Relaxed surfaces of SiAsMo2 (P-6m2)

Miller indices refer to the conventional cell with roughly a = 3.2 Å, c = 6.7 Å. A slab's termination, or an adsorbate's site, needn't be the most stable one. Unless it was free, the lattice is the bulk crystal's, which may come from another functional.

A (10-11) slab (12 As, 24 Mo and 12 Si atoms), relaxed in PBEsol with the first 20 atoms held:
48
Lattice="6.4344 0 0 1.6086 7.3136 0 0 0 30.0365" pbc="T T F"
Si 1.609 5.191 12.442
Si 4.826 5.191 12.442
Mo 3.217 3.294 12.665
Mo 6.434 3.294 12.665
As 3.217 1.003 13.73
As 6.434 1.003 13.73
Mo 3.217 6.379 13.936
Mo 6.434 6.379 13.936
Si 3.217 4.129 15.018
Si 6.434 4.129 15.018
Mo 1.609 2.233 15.241
Mo 4.826 2.233 15.241
As 3.217 7.255 16.306
As 6.434 7.255 16.306
Mo 1.609 5.318 16.513
Mo 4.826 5.318 16.513
Si 1.609 3.068 17.594
Si 4.826 3.068 17.594
Mo 3.217 1.171 17.817
Mo 6.434 1.171 17.817
Mo 3.728 5.461 7.722
Mo 5.969 5.454 7.73
Si 1.626 6.806 7.934
As 3.238 3.05 8.252
As 6.407 3.05 8.345
Mo 4.77 1.113 8.877
Mo 1.658 1.154 8.861
Mo 1.628 4.33 10.037
Si 3.238 6.217 9.985
Si 6.416 6.185 10.012
Mo 4.806 4.306 10.08
As 1.603 2.102 11.124
As 4.832 2.073 11.141
Mo 3.214 0.153 11.387
Mo 6.438 0.154 11.371
As 1.596 6.215 18.932
As 4.84 6.203 18.913
Mo 3.212 4.308 19.121
Mo 6.439 4.261 19.143
Si 3.237 2.071 19.981
Si 6.425 1.991 20.191
Mo 1.652 0.178 20.368
Mo 4.785 0.152 20.396
Mo 1.671 3.228 21.468
Mo 4.763 3.233 21.491
As 3.215 5.201 21.579
As 6.436 5.15 21.616
Si 3.212 1.277 22.164

A (10-11) slab (6 As, 12 Mo and 6 Si atoms), relaxed in PBEsol with the first 8 atoms held:
24
Lattice="3.2172 0 0 1.6086 7.3136 0 0 0 28.9548" pbc="T T F"
Si 1.609 5.191 12.442
Mo 3.217 3.294 12.665
As 3.217 1.003 13.73
Mo 3.217 6.379 13.936
Si 3.217 4.129 15.018
Mo 1.609 2.233 15.241
As 3.217 7.255 16.306
Mo 1.609 5.318 16.513
Si 1.609 7.157 7.561
Mo 3.217 5.43 7.681
As 3.217 3.082 8.31
Mo 1.609 1.177 8.862
Si 3.217 6.207 9.946
Mo 1.609 4.314 10.062
As 1.609 2.089 11.15
Mo 3.217 0.149 11.361
Si 1.609 3.062 17.62
Mo 3.217 1.164 17.83
As 1.609 6.188 18.884
Mo 3.217 4.25 19.163
Si 3.217 1.967 20.223
Mo 1.609 0.139 20.282
Mo 1.609 3.368 21.385
As 3.217 5.295 21.606

A (10-10) slab (6 As, 12 Mo and 6 Si atoms), relaxed in PBEsol with the first 8 atoms held:
24
Lattice="3.2172 0 0 0 6.762 0 0 0 29.4397" pbc="T T F"
Si 0 0 12.862
As 0 3.381 12.862
Mo 1.609 1.668 13.791
Mo 1.609 5.094 13.791
Si 1.609 0 15.649
As 1.609 3.381 15.649
Mo 0 1.668 16.577
Mo 0 5.094 16.577
As 0 3.381 7.032
Si 0 0 7.647
Mo 1.609 1.737 8.266
Mo 1.609 5.025 8.266
Si 1.609 0 10.079
As 1.609 3.381 10.099
Mo 0 1.67 10.99
Mo 0 5.093 10.99
Si 0 0 18.448
As 0 3.381 18.446
Mo 1.609 1.688 19.383
Mo 1.609 5.074 19.383
Si 1.609 0 21.188
As 1.609 3.381 21.345
Mo 0 1.612 21.957
Mo 0 5.15 21.957

A (20-21) slab (16 As, 32 Mo and 16 Si atoms), relaxed in PBEsol with the first 22 atoms held:
64
Lattice="6.4344 0 0 1.6086 13.8081 0 0 0 25.4956" pbc="T T F"
Mo 3.217 0.885 11.265
Mo 6.434 0.885 11.265
Si 1.609 6.061 11.383
Si 4.826 6.061 11.383
Mo 3.217 4.239 11.956
Mo 6.434 4.239 11.956
As 1.609 9.372 12.066
As 4.826 9.372 12.066
Mo 3.217 7.507 12.63
Mo 6.434 7.507 12.63
Si 1.609 12.684 12.748
Si 4.826 12.684 12.748
Mo 3.217 10.862 13.321
Mo 6.434 10.862 13.321
As 3.217 2.187 13.43
As 6.434 2.187 13.43
Mo 1.609 0.322 13.994
Mo 4.826 0.322 13.994
Si 3.217 5.499 14.112
Si 6.434 5.499 14.112
Mo 1.609 3.677 14.685
Mo 4.826 3.677 14.685
As 3.217 3.207 7.793
As 6.434 3.223 7.855
Mo 3.714 12.129 8.003
Mo 5.942 12.126 8.002
Si 1.61 13.481 7.962
Mo 1.655 1.419 8.671
Mo 4.779 1.42 8.669
Si 3.213 6.54 8.913
Si 6.436 6.535 8.975
As 3.229 9.915 9.033
As 6.42 9.91 9.035
Mo 1.618 4.718 9.267
Mo 4.815 4.725 9.269
Mo 1.615 8.094 9.93
Mo 4.817 8.088 9.94
Si 3.228 13.203 10.134
Si 6.422 13.205 10.132
Mo 1.608 11.368 10.552
Mo 4.825 11.369 10.568
As 1.601 2.74 10.727
As 4.833 2.74 10.724
As 3.218 8.84 14.831
As 6.431 8.831 14.811
Si 6.424 12.143 15.282
Mo 1.61 6.985 15.395
Mo 4.822 6.983 15.404
Si 3.221 12.117 15.465
Mo 1.572 10.375 15.998
Mo 4.858 10.368 16.008
As 4.827 1.574 16.224
As 1.605 1.521 16.299
Mo 4.886 13.498 16.588
Mo 7.98 13.491 16.582
Si 1.606 4.957 16.899
Si 4.826 4.951 16.918
Mo 3.212 3.199 17.11
Mo 6.437 3.2 17.116
As 1.612 8.418 17.628
As 4.82 8.417 17.639
Si 6.432 11.719 17.587
Mo 3.215 6.512 17.762
Mo 6.435 6.518 17.762

A (0001) slab (4 As, 8 Mo and 4 Si atoms), relaxed in PBEsol:
16
Lattice="3.2172 0 0 0 5.5724 0 0 0 28.1041" pbc="T T F"
As 0 0.101 7.391
Mo 1.609 4.552 9.013
Mo 0 1.929 9.058
Si 0 5.566 10.619
Si 1.609 2.751 10.696
Mo 0 1.824 12.339
Mo 1.609 4.652 12.338
As 1.609 2.772 14.036
As 0 5.558 14.068
Mo 0 1.865 15.767
Mo 1.609 4.61 15.765
Si 0 5.537 17.408
Si 1.609 2.78 17.485
Mo 1.609 4.716 19.046
Mo 0 1.765 19.091
As 1.609 2.887 20.713

A (11-24) slab (18 As, 36 Mo and 18 Si atoms), relaxed in PBEsol:
72
Lattice="9.3342 0 0 0 11.1448 0 0 0 23.9331" pbc="T T F"
As 3.817 8.423 7.081
As 3.394 2.712 7.196
Si 8.21 2.766 7.153
Mo 5.802 3.335 7.439
Mo 8.337 9.809 7.368
Mo 1.05 3.825 7.488
Mo 5.842 9.685 7.806
Si 7.313 7.552 7.912
Si 6.946 0.867 7.979
As 2.573 5.716 8.099
Si 7.058 5.26 8.236
As 2.325 11.103 8.29
Mo 0.105 6.24 8.458
Mo 4.898 6.548 8.461
Mo 4.602 0.917 8.605
Mo 9.305 0.899 8.566
As 1.25 8.355 9.363
As 1.346 2.722 9.578
Mo 8.307 3.622 9.611
Mo 3.646 3.729 9.591
Mo 3.535 9.286 9.611
Si 5.926 2.73 9.748
Mo 8.187 9.356 9.676
Si 5.818 8.336 9.834
Mo 7.227 6.451 10.648
Mo 7.179 0.83 10.736
Si 4.902 5.536 10.748
Mo 2.591 6.484 10.663
Mo 2.535 0.875 10.778
As 0.242 5.532 10.755
As 0.2 11.137 10.857
Si 4.831 11.099 10.883
Si 3.786 2.724 11.929
As 8.407 2.679 11.917
Mo 1.468 3.681 11.867
Mo 1.455 9.257 11.87
Mo 6.088 3.684 12.012
Si 3.757 8.297 11.954
As 8.47 8.252 11.966
Mo 6.075 9.254 12.015
Si 2.711 5.527 13
As 7.343 5.565 13.025
Mo 0.364 6.403 13.146
Mo 5.008 6.447 13.105
Si 2.64 11.109 13.134
As 7.3 11.104 13.127
Mo 0.315 0.879 13.235
Mo 4.951 0.911 13.22
Si 1.724 2.764 14.049
Si 1.617 8.302 14.135
Mo 8.69 3.784 14.206
Mo 4.007 3.714 14.271
As 6.197 8.295 14.304
Mo 8.569 9.194 14.272
Mo 3.897 9.302 14.292
As 6.292 2.782 14.519
Mo 2.941 6.49 15.278
Mo 7.572 6.471 15.316
Mo 7.438 0.668 15.424
Mo 2.645 0.976 15.422
As 5.217 5.531 15.593
Si 0.485 10.832 15.646
As 4.97 0.143 15.783
Si 0.597 6.44 15.903
Si 0.23 1.98 15.97
Mo 1.7 4.113 16.076
Mo 1.741 8.907 16.443
Mo 6.493 9.397 16.394
Mo 8.54 4.237 16.514
As 4.149 8.285 16.687
Si 8.667 8.339 16.73
As 3.726 2.85 16.801

A (10-12) slab (7 As, 14 Mo and 7 Si atoms), relaxed in PBEsol with the first 12 atoms held:
28
Lattice="3.2172 0 0 0 8.7622 0 0 0 27.8535" pbc="T T F"
Mo 0 1.568 11.618
Mo 1.609 5.915 11.59
Si 1.609 3.447 11.963
As 0 7.828 11.963
Mo 0 4.143 13.741
Mo 1.609 8.559 13.769
Si 0 1.675 14.113
As 1.609 6.056 14.113
Mo 1.609 2.372 15.891
Mo 0 6.787 15.919
As 0 4.284 16.263
Si 1.609 8.665 16.263
Mo 1.609 0.645 7.449
As 0 2.581 7.382
Mo 0 5.067 7.485
Si 1.609 6.931 7.584
Mo 1.609 3.316 9.431
Mo 0 7.66 9.448
As 1.609 0.835 9.826
Si 0 5.182 9.845
Mo 0 0.586 18.078
Mo 1.609 5.008 18.065
As 1.609 2.501 18.44
Si 0 6.883 18.452
Mo 0 3.432 20.079
Mo 1.609 7.816 20.053
Si 1.609 5.329 20.575
As 0 0.89 20.717

A (11-23) slab (8 As, 16 Mo and 8 Si atoms), relaxed in PBEsol with the first 12 atoms held:
32
Lattice="5.5724 0 0 2.7862 8.3075 0 0 0 24.7148" pbc="T T F"
Mo 4.644 5.928 10.538
Si 5.572 3.635 10.878
Mo 4.644 1.343 11.218
As 2.786 7.322 11.533
Mo 1.857 4.993 11.847
Si 2.786 2.701 12.187
Mo 1.857 0.408 12.527
As 5.572 6.387 12.842
Mo 4.644 4.059 13.156
Si 5.572 1.766 13.497
Mo 7.43 7.781 13.837
As 2.786 5.453 14.151
As 2.91 1.807 7.41
Mo 1.4 3.831 7.789
Si 5.282 5.646 7.994
Mo 4.651 7.952 8.052
Mo 4.767 3.167 8.625
As 5.412 0.762 8.779
Mo 7.313 6.731 9.272
Si 2.868 4.549 9.581
Mo 1.816 2.274 9.882
As 5.586 8.247 10.229
Mo 1.822 3.161 14.492
Si 2.783 0.919 14.68
Mo 4.673 6.862 15.116
Mo 4.611 2.156 15.747
As 5.481 4.484 15.654
Si 2.923 8.239 16.199
Mo 7.392 5.963 16.283
Mo 1.841 1.539 16.828
Si 6.251 8.096 16.775
As 2.878 3.759 16.906

A (20-23) slab (9 As, 18 Mo and 9 Si atoms), relaxed in PBEsol with the first 14 atoms held:
36
Lattice="3.2172 0 0 1.6086 15.8986 0 0 0 24.7399" pbc="T T F"
As 1.609 15.845 10.34
Mo 1.609 9.597 10.845
Si 3.217 11.504 10.932
Mo 3.217 5.218 11.414
As 1.609 7.163 11.525
Mo 1.609 0.915 12.03
Si 3.217 2.822 12.117
Mo 1.609 12.435 12.599
As 3.217 14.38 12.71
Mo 3.217 8.132 13.215
Si 1.609 10.039 13.302
Mo 1.609 3.753 13.784
As 3.217 5.698 13.895
Mo 1.609 15.349 14.4
Mo 1.609 3.74 7.471
As 1.609 1.293 7.657
Si 3.217 5.467 7.675
Mo 1.609 15.322 8.007
Si 1.609 12.907 8.505
Mo 3.217 11.068 8.618
As 3.217 8.643 8.904
Mo 1.609 6.644 9.124
Mo 3.217 2.323 9.637
Si 1.609 4.195 9.821
Mo 3.217 13.889 10.241
Si 1.609 1.363 14.509
Mo 3.217 11.002 15.011
As 1.609 12.945 15.1
Mo 1.609 6.759 15.456
Si 3.217 8.555 15.732
Mo 3.217 2.49 15.971
As 1.609 4.382 16.401
Mo 3.217 14.07 16.615
Si 3.217 0.118 16.841
Mo 1.609 9.814 17.046
As 3.217 11.675 17.582

A (11-21) slab (14 As, 28 Mo and 14 Si atoms), relaxed in PBEsol with the first 22 atoms held:
56
Lattice="7.4884 0 0 3.3417 10.3446 0 0 0 25.5346" pbc="T T F"
Mo 2.526 5.015 10.816
Mo 7.941 10.187 10.816
Si 5.415 2.171 11.202
Si 3.342 7.343 11.202
Mo 7.613 1.05 11.588
Mo 5.539 6.223 11.588
As 8.468 3.394 11.985
As 6.395 8.567 11.985
Mo 3.217 2.29 12.381
Mo 8.632 7.463 12.381
Si 4.033 4.618 12.767
Si 9.448 9.791 12.767
Mo 6.231 3.498 13.153
Mo 4.157 8.67 13.153
As 1.671 0.67 13.55
As 7.086 5.842 13.55
Mo 1.835 4.738 13.946
Mo 7.25 9.91 13.946
Si 4.724 1.894 14.332
Si 2.651 7.066 14.332
Mo 6.922 0.773 14.718
Mo 4.848 5.946 14.718
As 3.111 0.932 7.251
Si 3.598 9.038 7.74
Mo 5.402 0.071 7.793
Si 6.244 2.286 8.153
Mo 3.015 6.03 8.159
Mo 0.931 1.194 8.469
As 1.769 3.787 8.612
As 7.11 8.788 8.591
Mo 5.275 7.05 8.746
Mo 3.955 2.462 9.198
Mo 9.391 7.765 9.293
Si 4.709 4.787 9.676
Si 10.13 10.147 9.73
Mo 6.983 3.736 10.002
Mo 4.833 8.999 10.092
As 7.662 6.173 10.206
As 2.399 0.992 10.425
As 7.787 3.085 15.031
As 5.679 8.295 15.164
Mo 2.526 2.017 15.464
Mo 7.975 7.177 15.545
Si 8.747 9.574 15.719
Si 3.433 4.247 15.968
Mo 3.414 8.553 16.172
Mo 5.639 3.153 16.253
As 1.065 0.467 16.894
Mo 8.514 4.446 16.871
As 6.246 5.638 16.918
Mo 2.529 6.365 16.954
Mo 6.681 9.686 16.984
Si 4.071 1.609 17.367
Mo 6.198 0.528 17.639
Si 8.776 8.418 17.849
As 7.387 2.655 18.215

A (11-22) slab (8 As, 16 Mo and 8 Si atoms), relaxed in PBEsol:
32
Lattice="5.5724 0 0 0 7.4884 0 0 0 26.2197" pbc="T T F"
As 0.223 2.845 7.853
Mo 1.467 0.353 7.964
Si 3.397 6.254 8.292
Mo 4.61 0.826 8.867
Mo 1.784 4.59 8.895
As 2.659 2.325 9.196
Si 5.55 6.095 9.348
Mo 4.586 3.908 10.091
Mo 1.808 0.085 10.286
As 5.543 1.736 10.936
Si 2.796 5.37 11
Mo 1.865 3.205 11.648
Mo 4.642 6.949 11.604
Si 5.54 4.732 12.308
As 2.794 0.996 12.44
Mo 4.621 2.556 13.09
Mo 1.835 6.201 13.13
As 0.007 0.273 13.779
Si 2.754 4.024 13.912
Mo 1.856 1.808 14.616
Mo 4.651 5.551 14.572
Si 0.009 3.386 15.219
As 2.757 7.021 15.284
Mo 4.594 1.184 15.934
Mo 1.8 4.848 16.129
Si 2.763 2.662 16.872
As 5.446 6.432 17.024
Mo 4.57 4.167 17.325
Mo 1.824 0.442 17.353
Si 0.611 2.503 17.928
Mo 4.253 0.916 18.255
As 3.009 5.912 18.366

A (11-20) slab (28 As, 56 Mo and 28 Si atoms), relaxed in PBEsol:
112
Lattice="13.0358 0 0 -6.0204 11.5623 0 0 0 24.2317" pbc="T T F"
As 1.018 3.324 6.9
As -2.748 5.609 6.937
As 4.526 9.105 6.9
As 0.76 11.39 6.937
Si 11.975 0.631 7.026
Si 2.447 6.412 7.026
Mo 9.329 0.143 7.412
Mo 11.185 3.202 7.412
Mo -0.199 5.924 7.412
Mo 1.657 8.983 7.412
Si 8.809 2.551 7.501
Si -0.719 8.332 7.501
Mo 1.574 0.625 7.63
Mo 3.669 4.077 7.63
Mo 5.082 6.406 7.63
Mo 7.176 9.858 7.63
As 4.079 1.466 8.446
As 7.587 7.247 8.446
Mo 6.735 1.797 8.69
Si 6.009 4.25 8.655
Mo 8.52 4.74 8.69
Mo -2.793 7.578 8.69
Si -3.519 10.032 8.655
Mo -1.008 10.521 8.69
Si 10.689 1.411 9.044
Si 1.161 7.192 9.044
Mo 0.149 1.821 9.091
Mo 1.95 4.788 9.091
Mo 3.657 7.602 9.091
Mo 5.457 10.569 9.091
As -0.545 4.272 9.151
As 2.962 10.053 9.151
Si 8.263 2.883 10.333
Si -1.265 8.664 10.333
Mo 2.636 0.342 10.363
Mo 4.41 3.266 10.363
As -2.985 5.753 10.354
Mo 6.144 6.123 10.363
Mo 7.917 9.047 10.363
As 0.522 11.534 10.354
Mo 9.007 0.496 10.598
As 1.925 2.773 10.602
Mo 10.723 3.325 10.598
Mo -0.521 6.277 10.598
As 5.433 8.555 10.602
Mo 1.195 9.106 10.598
Si 3.71 5.645 10.679
Si -5.818 11.426 10.679
As 4.223 1.379 12.001
Mo 6.689 1.876 11.982
Si 5.988 4.263 12.012
Mo 8.429 4.743 11.982
As 7.731 7.16 12.001
Mo -2.839 7.658 11.982
Si -3.54 10.044 12.012
Mo -1.099 10.524 11.982
Si 10.752 1.372 12.171
Mo 0.157 1.853 12.201
As -0.541 4.27 12.182
Mo 1.925 4.767 12.201
Si 1.224 7.153 12.171
Mo 3.665 7.634 12.201
As 2.967 10.051 12.182
Mo 5.433 10.548 12.201
Si 8.474 2.755 13.504
Si -1.054 8.536 13.504
Mo 2.452 0.434 13.585
Mo 4.243 3.387 13.585
As -2.839 5.664 13.581
Mo 5.959 6.215 13.585
Mo 7.751 9.168 13.585
As 0.669 11.445 13.581
Mo 9.174 0.375 13.82
As 1.779 2.862 13.829
Mo 10.908 3.233 13.82
Si 3.499 5.773 13.85
Mo -0.354 6.156 13.82
As 5.287 8.643 13.829
Mo 1.38 9.014 13.82
Si 7.007 11.554 13.85
As 4.219 1.382 15.032
As 7.727 7.163 15.032
Mo 6.714 1.898 15.092
Si 5.925 4.301 15.139
Mo 8.421 4.712 15.092
Mo -2.814 7.679 15.092
Si -3.603 10.082 15.139
Mo -1.107 10.493 15.092
Si 10.773 1.36 15.528
Mo 0.249 1.849 15.493
Mo 1.971 4.687 15.493
Si 1.245 7.141 15.528
Mo 3.756 7.63 15.493
Mo 5.478 10.468 15.493
As -0.685 4.357 15.737
As 2.823 10.138 15.737
Mo 8.433 1.186 16.553
Mo 9.846 3.516 16.553
Mo -1.095 6.967 16.553
Mo 0.318 9.297 16.553
Si 4.045 5.442 16.682
Si -5.483 11.223 16.682
Mo 2.914 0.312 16.771
Mo 4.565 3.034 16.771
Mo 6.421 6.093 16.771
Mo 8.073 8.815 16.771
As 2.016 2.718 17.246
Si 7.211 3.521 17.157
As 5.524 8.499 17.246
Si -2.317 9.302 17.157
As 5.782 0.433 17.283
As 9.29 6.214 17.283
